Relaxed crystal structures

Li5AgO3 (P21/m), relaxed in r2SCAN:
{"group": "P2_1/m", "cell": {"a": 5.764, "b": 3.297, "c": 9.406, "beta": 101.26}, "sites": [["Ag", "2e", 0.2841, 0.25, 0.0068], ["O", "2e", 0.3121, 0.25, 0.2305], ["O", "2e", 0.1603, 0.25, 0.7811], ["O", "2e", 0.7463, 0.25, 0.4955], ["Li", "2e", 0.9801, 0.25, 0.183], ["Li", "2e", 0.6435, 0.25, 0.2731], ["Li", "2e", 0.7792, 0.25, 0.7138], ["Li", "2e", 0.3893, 0.25, 0.4403], ["Li", "2e", 0.1012, 0.25, 0.5751]]}

Li5AgO3 (C2/m), relaxed in r2SCAN:
{"group": "C2/m", "cell": {"a": 18.614, "b": 3.284, "c": 5.769, "beta": 96.57}, "sites": [["Ag", "4i", 0.7466, 0, 0.2809], ["O", "4i", 0.635, 0, 0.198], ["O", "4i", 0.1407, 0, 0.728], ["O", "2a", 0, 0, 0], ["O", "2d", 0, 0.5, 0.5], ["Li", "4i", 0.3416, 0, 0.1099], ["Li", "4i", 0.3844, 0, 0.4916], ["Li", "4i", 0.1059, 0, 0.0761], ["Li", "4i", 0.5299, 0, 0.1809], ["Li", "4i", 0.0378, 0, 0.6739]]}

Ag2Si2O5 (Pc), relaxed in r2SCAN:
{"group": "Pc", "cell": {"a": 8.382, "b": 6.389, "c": 4.919, "beta": 105.56}, "sites": [["Ag", "2a", 0, 0.1277, 0], ["Ag", "2a", 0.159, 0.3664, 0.606], ["Si", "2a", 0.4024, 0.142, 0.2553], ["Si", "2a", 0.755, 0.3587, 0.4184], ["O", "2a", 0.2507, 0.2949, 0.119], ["O", "2a", 0.3915, 0.0733, 0.5705], ["O", "2a", 0.5793, 0.2489, 0.2766], ["O", "2a", 0.7644, 0.4256, 0.7435], ["O", "2a", 0.908, 0.2086, 0.4194]]}

Ag2Si4O9 (P1), relaxed in r2SCAN:
{"group": "P1", "cell": {"a": 5.048, "b": 4.903, "c": 11.293, "alpha": 74.89, "beta": 88.6, "gamma": 59.17}, "sites": [["Ag", "1a", 0.0435, 0.558, 0.5939], ["Ag", "1a", 0.7439, 0.1796, 0.6617], ["Si", "1a", 0.0488, -0.0747, 0.0028], ["Si", "1a", 0.3511, 0.3234, 0.9055], ["Si", "1a", 0.938, 0.2743, 0.3885], ["Si", "1a", 0.2268, 0.6889, 0.2862], ["O", "1a", 0.2058, 0.7012, 0.1436], ["O", "1a", 0.2167, 0.7002, 0.9109], ["O", "1a", 0.098, 0.2346, 0.9638], ["O", "1a", 0.6809, 0.0666, 0.9945], ["O", "1a", 0.3843, 0.3064, 0.7664], ["O", "1a", 1.1327, 0.0463, 0.2999], ["O", "1a", 0.9913, 0.5869, 0.3576], ["O", "1a", 0.5729, 0.4144, 0.3553], ["O", "1a", 1.0548, 0.0709, 0.5325]]}

Ag2Si2O5 (P21), relaxed in r2SCAN:
{"group": "P2_1", "cell": {"a": 8.298, "b": 4.894, "c": 6.555, "beta": 104.56}, "sites": [["Ag", "2a", 0.8518, 0.0125, 0.5607], ["Ag", "2a", 0.3345, 1.03, 0.4074], ["Si", "2a", 0.9586, 0.0627, 0.117], ["Si", "2a", 0.584, 0.1117, 0.1185], ["O", "2a", 0.9844, 0.3844, 0.0637], ["O", "2a", 0.558, 0.4255, 0.0356], ["O", "2a", 0.7626, 1.0081, 0.087], ["O", "2a", 0.063, 0.995, 0.3532], ["O", "2a", 0.5814, 1.0879, 0.3624]]}
